Relaxed point defects in Y2Ti2O7 (Fd-3m)

Each is one defect in a periodic cell, named by the atoms that it adds and removes. Nearby atoms may have rearranged, and its site needn't be the most stable one. Unless it was free, the lattice is the bulk crystal's, which may come from another functional.

Ti in place of one O atom (O55Ti17Y16, charge -2), loosely relaxed in r2SCAN:
88
Lattice="0 10.0946 0 -10.0946 0 0 0 0 10.0946" pbc="T T T"
Y -2.501 7.625 0.013
Ti -7.382 7.745 0.019
O -1.288 3.834 0.667
O -6.255 9.056 1.11
O -1.659 1.322 1.213
O -3.77 3.433 1.215
O -8.892 4.253 1.238
O -3.739 6.282 1.23
O -3.682 9.235 1.172
O -8.78 1.248 1.277
O -6.663 6.277 1.278
O -0.82 6.301 1.256
O -8.706 8.189 1.424
O -6.36 3.64 1.544
O -1.114 8.867 1.695
Ti -4.981 0.09 2.441
Ti -2.386 0.063 2.45
Y -2.432 4.969 2.366
Ti -5.005 2.669 2.472
Ti -7.615 5.004 2.464
Ti -0.013 7.525 2.52
Y -5.09 7.299 2.601
Y -9.957 2.491 2.662
Y -7.893 9.886 2.668
O -3.637 1.398 3.25
O -8.9 6.146 3.383
O -6.226 1.424 3.632
O -8.144 3.582 3.634
O -3.527 8.942 3.716
O -1.165 0.826 3.777
O -4.145 3.841 3.792
O -1.203 3.799 3.771
O -6.344 5.773 3.792
O -1.355 6.797 3.769
O -6.3 8.779 3.769
O -9.3 8.689 3.943
O -8.806 1.167 4.277
O -3.864 6.358 4.265
Ti -7.434 2.399 4.975
Y -2.54 2.484 4.957
Y -7.538 7.385 4.994
Ti -2.678 7.696 4.981
Ti -5.025 5.029 5.107
Y -0.259 5.24 5.126
Ti -10.091 10.043 5.181
Y -5.208 9.978 5.307
O -6.235 3.683 5.785
O -1.368 8.886 5.822
O -8.782 3.279 6.22
O -3.79 1.265 6.251
O -0.85 1.317 6.286
O -3.767 4.227 6.32
O -8.906 6.334 6.323
O -5.923 6.255 6.333
O -1.859 6.379 6.279
O -3.901 8.406 6.301
O -6.695 1.207 6.407
O -8.939 9.377 6.503
O -6.484 8.722 6.691
O -1.22 3.889 6.778
Ti -10.043 2.577 7.446
Y -2.509 0.018 7.529
Y -7.587 5.063 7.525
Y -5.014 2.553 7.563
Ti -2.574 5.146 7.566
Y -9.98 7.642 7.72
Ti -5.184 7.675 7.724
Ti -7.468 10.04 7.798
O -8.859 1.327 8.403
O -3.835 6.302 8.399
O -1.275 1.758 8.779
O -6.33 3.817 8.763
O -3.37 3.801 8.798
O -9.268 3.867 8.759
O -1.251 5.947 8.8
O -4.018 8.788 8.783
O -1.248 8.898 8.834
O -6.328 6.652 8.868
O -6.385 1.046 9.037
O -8.508 8.916 9.011
O -3.794 1.251 9.125
O -8.801 6.376 9.286
Ti -5.068 10.019 9.889
Y -0.075 0.209 9.993
Ti -2.547 2.534 10.007
Y -7.729 2.648 9.996
Y -5.036 5.039 10.04
Ti -10.086 5.13 10.018

Ti in place of one O atom (O55Ti17Y16, charge -4), loosely relaxed in r2SCAN:
88
Lattice="0 10.0946 0 -10.0946 0 0 0 0 10.0946" pbc="T T T"
Y -2.504 7.609 0.024
Ti -7.387 7.758 0.019
O -1.26 3.778 0.79
O -6.3 9.085 1.088
O -8.806 1.274 1.247
O -1.681 1.283 1.239
O -8.854 4.247 1.232
O -3.748 6.301 1.243
O -0.824 6.29 1.25
O -3.729 9.214 1.163
O -3.787 3.473 1.273
O -6.647 6.296 1.285
O -8.792 8.32 1.329
O -6.381 3.627 1.473
O -1.178 8.828 1.707
Ti -5.015 0.13 2.392
Ti -2.429 0.034 2.487
Y -0.019 2.581 2.452
Y -2.484 5.039 2.484
Ti -10.076 7.471 2.536
Ti -5.071 2.757 2.611
Ti -7.447 4.883 2.575
Y -5.094 7.378 2.596
Y -7.916 9.945 2.672
O -8.86 6.222 3.345
O -3.728 1.359 3.4
O -6.299 1.434 3.533
O -8.49 3.709 3.74
O -3.503 8.903 3.714
O -1.179 0.817 3.789
O -1.231 3.785 3.765
O -6.381 5.954 3.834
O -1.322 6.777 3.764
O -6.315 8.846 3.771
O -3.994 3.857 3.851
O -9.324 8.725 3.892
O -3.853 6.337 4.228
O -8.794 1.193 4.295
Ti -7.386 2.502 4.859
Y -2.505 2.496 5.008
Ti -5.162 4.93 4.973
Y -10.084 5.014 5.041
Ti -2.647 7.604 5.014
Y -7.568 7.55 5.067
Ti -10.075 10.081 5.146
Y -5.095 10.019 5.241
O -1.323 8.855 5.84
O -6.322 3.749 5.955
O -8.816 3.325 6.245
O -6.65 1.236 6.321
O -3.749 1.275 6.316
O -0.823 1.274 6.326
O -3.824 4.221 6.34
O -8.871 6.311 6.308
O -5.929 6.288 6.329
O -1.803 6.336 6.281
O -3.855 8.383 6.278
O -8.861 9.272 6.395
O -1.254 3.815 6.739
O -6.38 8.784 6.665
Ti -10.033 2.571 7.478
Y -7.506 5.089 7.527
Ti -2.6 5.095 7.521
Y -2.481 0.039 7.579
Y -5.03 2.55 7.578
Y -10.086 7.578 7.605
Ti -5.164 7.642 7.688
Ti -7.447 10.042 7.735
O -8.853 1.291 8.369
O -3.824 6.277 8.395
O -1.259 1.733 8.838
O -9.285 3.841 8.776
O -6.314 3.823 8.792
O -3.348 3.785 8.832
O -1.255 5.879 8.803
O -3.995 8.769 8.758
O -1.231 8.853 8.833
O -6.324 6.659 8.866
O -8.49 8.877 8.908
O -6.38 1.048 8.988
O -3.787 1.249 9.146
O -8.818 6.373 9.291
Ti -5.072 10.005 9.861
Y -0.02 0.071 10.036
Y -7.727 2.649 9.968
Ti -10.034 5.14 10.047
Ti -2.575 2.534 10.082
Y -5.032 5.037 10.066

Ti in place of one O atom (O55Ti17Y16, charge +3, atomic moments summing to 1 μB), loosely relaxed in r2SCAN:
88
Lattice="0 10.0946 0 -10.0946 0 0 0 0 10.0946" pbc="T T T"
Y -2.513 7.672 0.073
O -1.273 3.807 0.768
O -1.544 1.316 1.207
O -3.771 3.44 1.221
O -8.867 4.269 1.213
O -6.158 9.218 1.167
O -3.584 9.486 1.158
O -8.746 1.265 1.256
O -6.743 6.287 1.278
O -0.833 6.309 1.252
O -3.794 6.354 1.261
O -8.755 8.275 1.358
O -6.343 3.648 1.561
O -1.121 8.843 1.682
Ti -2.194 0.079 2.447
Ti -4.925 0.034 2.496
Y -10.027 2.582 2.471
Ti -5.007 2.69 2.509
Ti -7.6 4.962 2.49
Y -2.486 5.06 2.458
Ti -10.073 7.458 2.555
Y -5.198 7.251 2.659
Y -7.869 9.94 2.674
O -3.582 1.372 3.129
O -8.888 6.173 3.33
O -6.158 1.365 3.412
O -8.242 3.615 3.672
O -1.24 3.791 3.739
O -3.45 8.937 3.69
O -1.116 0.841 3.775
O -4.205 3.783 3.819
O -6.368 5.738 3.808
O -1.337 6.788 3.759
O -6.289 8.799 3.827
O -9.328 8.713 3.901
O -8.751 1.158 4.346
O -3.853 6.321 4.262
Y -2.509 2.457 4.948
Ti -2.632 7.68 4.941
Ti -7.66 2.528 5.128
Ti -5.046 5.015 5.107
Y -0.154 5.122 5.073
Y -7.595 7.544 5.126
Ti -10.075 10.057 5.159
Y -5.184 9.965 5.368
O -6.305 3.733 5.818
O -1.333 8.856 5.832
O -6.738 1.245 6.331
O -3.785 1.267 6.268
O -0.829 1.265 6.308
O -8.852 3.35 6.25
O -3.812 4.247 6.335
O -8.897 6.308 6.307
O -5.912 6.292 6.327
O -1.771 6.347 6.271
O -3.847 8.36 6.303
O -8.875 9.273 6.433
O -1.275 3.81 6.717
O -6.368 8.807 6.869
Y -5.012 2.586 7.546
Y -7.593 5.05 7.511
Ti -2.533 5.086 7.529
Y -0.145 7.533 7.516
Y -2.484 0.054 7.556
Ti -0.106 2.553 7.573
Ti -5.045 7.506 7.606
Ti -7.595 0.038 7.661
O -8.866 1.304 8.341
O -3.813 6.278 8.365
O -1.272 1.756 8.808
O -9.31 3.838 8.773
O -6.317 3.844 8.774
O -3.296 3.798 8.815
O -1.276 5.893 8.805
O -4.203 8.798 8.836
O -1.24 8.874 8.831
O -6.299 6.813 8.89
O -6.345 0.952 8.969
O -8.254 8.934 8.99
O -3.773 1.3 9.181
O -8.855 6.358 9.261
Ti -5.005 0.01 9.932
Y -10.027 0.05 10.036
Y -7.71 2.642 9.977
Y -5.023 5.079 10.035
Ti -2.609 2.543 10.075
Ti -0.104 5.039 10.064
Ti -7.667 7.479 10.078

Ti in place of one O atom (O55Ti17Y16, charge +5, atomic moments summing to 0.8 μB), relaxed in r2SCAN:
88
Lattice="0 10.0946 0 -10.0946 0 0 0 0 10.0946" pbc="T T T"
Ti -2.553 2.516 0.011
Y -2.502 7.63 0.031
O -1.291 3.814 0.772
O -3.611 9.59 1.111
O -1.536 1.31 1.207
O -3.793 3.423 1.204
O -8.874 4.262 1.23
O -0.813 6.314 1.246
O -6.088 9.326 1.197
O -8.75 1.272 1.25
O -6.768 6.306 1.288
O -3.793 6.36 1.264
O -8.759 8.316 1.324
O -6.349 3.652 1.609
O -1.166 8.83 1.668
Ti -2.2 0.058 2.464
Y -10.029 2.56 2.502
Ti -4.956 2.772 2.55
Ti -7.616 4.964 2.492
Y -2.446 5.092 2.46
Ti -10.07 7.48 2.546
Ti -4.874 10.055 2.555
Y -5.2 7.175 2.699
Y -7.854 9.966 2.653
O -3.612 1.41 2.986
O -6.081 1.32 3.29
O -8.86 6.229 3.334
O -3.565 9.007 3.619
O -8.314 3.681 3.736
O -1.247 3.797 3.746
O -1.174 0.856 3.79
O -4.193 3.814 3.821
O -6.364 5.698 3.821
O -1.324 6.799 3.75
O -6.265 8.804 3.811
O -9.34 8.748 3.871
O -8.761 1.198 4.304
O -3.84 6.32 4.283
Y -2.495 2.509 5.008
Y -0.077 5.079 5.049
Ti -5.068 5.032 5.148
Ti -2.553 7.548 5.068
Y -7.645 7.56 5.09
Ti -10.076 10.074 5.137
Ti -7.698 2.558 5.164
Y -5.192 9.92 5.436
O -6.302 3.72 5.81
O -1.327 8.867 5.821
O -6.767 1.233 6.306
O -3.79 1.258 6.26
O -0.811 1.276 6.306
O -8.855 3.367 6.295
O -3.809 4.241 6.334
O -8.887 6.314 6.305
O -5.929 6.285 6.33
O -1.757 6.343 6.273
O -3.843 8.329 6.292
O -8.865 9.279 6.389
O -1.276 3.81 6.714
O -6.373 8.79 6.898
Y -2.445 0.064 7.528
Y -5.027 2.577 7.54
Y -7.608 5.065 7.548
Y -0.093 7.555 7.539
Ti -7.616 0.03 7.65
Ti -0.103 2.547 7.594
Ti -2.535 5.025 7.591
Ti -5.066 7.468 7.583
O -8.875 1.292 8.351
O -3.811 6.281 8.368
O -1.296 1.757 8.802
O -9.324 3.825 8.792
O -6.317 3.836 8.782
O -3.28 3.792 8.822
O -1.277 5.895 8.806
O -4.194 8.804 8.79
O -1.246 8.872 8.823
O -6.3 6.814 8.897
O -8.303 8.884 8.938
O -6.347 0.911 8.956
O -3.795 1.32 9.213
O -8.856 6.324 9.25
Ti -4.96 10.066 9.845
Y -7.723 2.641 9.978
Y -5.024 5.078 10.037
Y -10.021 0.014 10.057
Ti -0.103 5.029 10.073
Ti -7.696 7.454 10.06

Ti in place of one O atom (O55Ti17Y16, charge -1, atomic moments summing to 0.9 μB), loosely relaxed in r2SCAN:
88
Lattice="0 10.0946 0 -10.0946 0 0 0 0 10.0946" pbc="T T T"
Y -2.496 7.641 0.022
Ti -7.402 7.726 0.005
O -1.279 3.832 0.694
O -6.251 9.075 1.092
O -1.641 1.315 1.223
O -3.774 3.405 1.22
O -8.887 4.271 1.222
O -3.742 6.298 1.239
O -3.667 9.315 1.159
O -8.775 1.249 1.266
O -6.658 6.284 1.278
O -0.827 6.301 1.256
O -8.714 8.194 1.41
O -6.363 3.638 1.553
O -1.12 8.856 1.683
Y -2.438 4.972 2.381
Ti -4.959 0.027 2.469
Ti -2.323 0.046 2.473
Ti -5.027 2.691 2.491
Ti -7.639 4.993 2.484
Ti -0.004 7.492 2.524
Y -9.978 2.507 2.615
Y -5.114 7.244 2.637
Y -7.885 9.895 2.658
O -3.648 1.363 3.206
O -8.9 6.18 3.388
O -6.209 1.382 3.57
O -8.199 3.612 3.618
O -3.464 8.908 3.709
O -1.181 0.834 3.786
O -4.19 3.806 3.805
O -1.212 3.793 3.763
O -6.367 5.771 3.818
O -1.351 6.781 3.764
O -6.282 8.779 3.766
O -9.325 8.707 3.92
O -8.816 1.173 4.247
O -3.86 6.331 4.291
Ti -7.465 2.422 4.982
Y -2.541 2.488 4.954
Y -7.568 7.429 5.018
Ti -2.652 7.675 5.004
Ti -5.059 5.036 5.143
Y -0.241 5.195 5.127
Ti -10.066 10.05 5.174
Y -5.195 9.984 5.315
O -1.345 8.883 5.824
O -6.264 3.719 5.854
O -8.835 3.357 6.219
O -3.779 1.271 6.254
O -0.838 1.308 6.284
O -3.784 4.244 6.327
O -8.899 6.331 6.322
O -5.928 6.269 6.328
O -1.823 6.371 6.292
O -3.884 8.396 6.295
O -6.649 1.202 6.427
O -8.907 9.352 6.464
O -6.462 8.729 6.693
O -1.264 3.859 6.759
Ti -10.052 2.587 7.433
Y -2.498 0.028 7.532
Y -7.576 5.017 7.493
Y -5.015 2.554 7.572
Ti -2.574 5.146 7.569
Y -10.002 7.635 7.699
Ti -5.185 7.663 7.725
Ti -7.467 10.056 7.775
O -8.853 1.332 8.375
O -3.835 6.3 8.397
O -1.27 1.762 8.785
O -6.328 3.815 8.775
O -3.345 3.81 8.814
O -9.287 3.867 8.756
O -1.261 5.94 8.806
O -4.036 8.801 8.789
O -1.246 8.895 8.828
O -6.336 6.649 8.862
O -8.496 8.917 8.987
O -6.382 1.043 9.05
O -3.788 1.27 9.148
O -8.818 6.384 9.295
Ti -5.062 10.037 9.87
Y -0.056 0.195 9.989
Ti -2.525 2.547 10.018
Y -7.738 2.654 9.99
Y -5.04 5.041 10.042
Ti -10.08 5.136 10.004

Ti in place of one Y atom (O56Ti17Y15, charge +1), loosely relaxed in r2SCAN:
88
Lattice="0 10.0946 0 -10.0946 0 0 0 0 10.0946" pbc="T T T"
Ti -2.537 2.49 0.036
Ti -0.025 5.056 0.007
Ti -7.592 7.546 0.035
Ti -5.051 10.082 0.007
Y -7.514 2.603 0.091
Y -2.385 7.719 0.188
O -1.238 3.757 0.76
O -6.334 8.853 0.764
O -9.036 1.062 0.937
O -5.885 1.281 1.235
O -3.794 3.352 1.238
O -8.813 4.213 1.242
O -6.741 6.302 1.237
O -0.789 6.289 1.295
O -3.738 6.356 1.256
O -3.806 9.305 1.296
O -1.894 1.311 1.367
O -8.783 8.205 1.362
O -6.304 3.789 1.734
O -1.335 8.76 1.925
Y -0.151 2.376 2.439
Y -7.709 9.958 2.434
Ti -5.031 2.53 2.518
Ti -7.576 5.056 2.524
Y -2.528 5.061 2.558
Y -5.045 7.561 2.552
Ti -0.009 7.558 2.585
Ti -2.553 10.075 2.589
O -3.823 1.265 3.389
O -8.825 6.275 3.386
O -1.239 3.731 3.742
O -6.368 8.853 3.741
O -1.286 0.793 3.821
O -6.311 1.747 3.769
O -8.339 3.79 3.776
O -4.234 3.794 3.771
O -6.296 5.859 3.771
O -1.258 6.689 3.843
O -9.3 8.813 3.82
O -3.407 8.833 3.842
O -8.852 1.249 4.128
O -3.784 6.304 4.247
Y -5.068 0.034 4.985
Ti -7.58 2.5 4.951
Y -2.531 2.519 5.044
Y -10.042 5.018 4.983
Y -7.591 7.572 5.047
Ti -0.013 0.003 5.104
Ti -5.08 5.024 5.06
Ti -2.542 7.541 5.066
O -6.317 3.773 5.845
O -1.261 8.834 5.873
O -3.782 1.237 6.322
O -6.773 1.252 6.274
O -0.799 1.271 6.333
O -8.841 3.318 6.272
O -3.785 4.232 6.308
O -8.858 6.311 6.323
O -5.856 6.305 6.31
O -8.822 9.297 6.326
O -1.752 6.337 6.368
O -3.761 8.349 6.363
O -1.27 3.805 6.745
O -6.292 8.82 6.74
Ti -0.006 2.656 7.497
Ti -7.45 10.073 7.495
Y -5.033 2.527 7.574
Y -7.554 5.079 7.572
Ti -2.562 5.066 7.589
Ti -5.014 7.543 7.593
Y -0.05 7.525 7.596
Y -2.559 10.051 7.598
O -8.799 1.296 8.286
O -3.853 6.241 8.351
O -6.269 0.793 8.795
O -9.291 3.82 8.803
O -3.287 3.752 8.821
O -6.343 6.808 8.815
O -1.08 1.626 8.929
O -6.301 3.795 8.851
O -1.29 5.91 8.87
O -4.179 8.8 8.87
O -8.465 9.017 8.925
O -1.057 9.033 8.967
O -3.739 1.241 9.265
O -8.852 6.355 9.265
Ti -9.805 0.284 9.471
Y -4.993 5.082 10.085
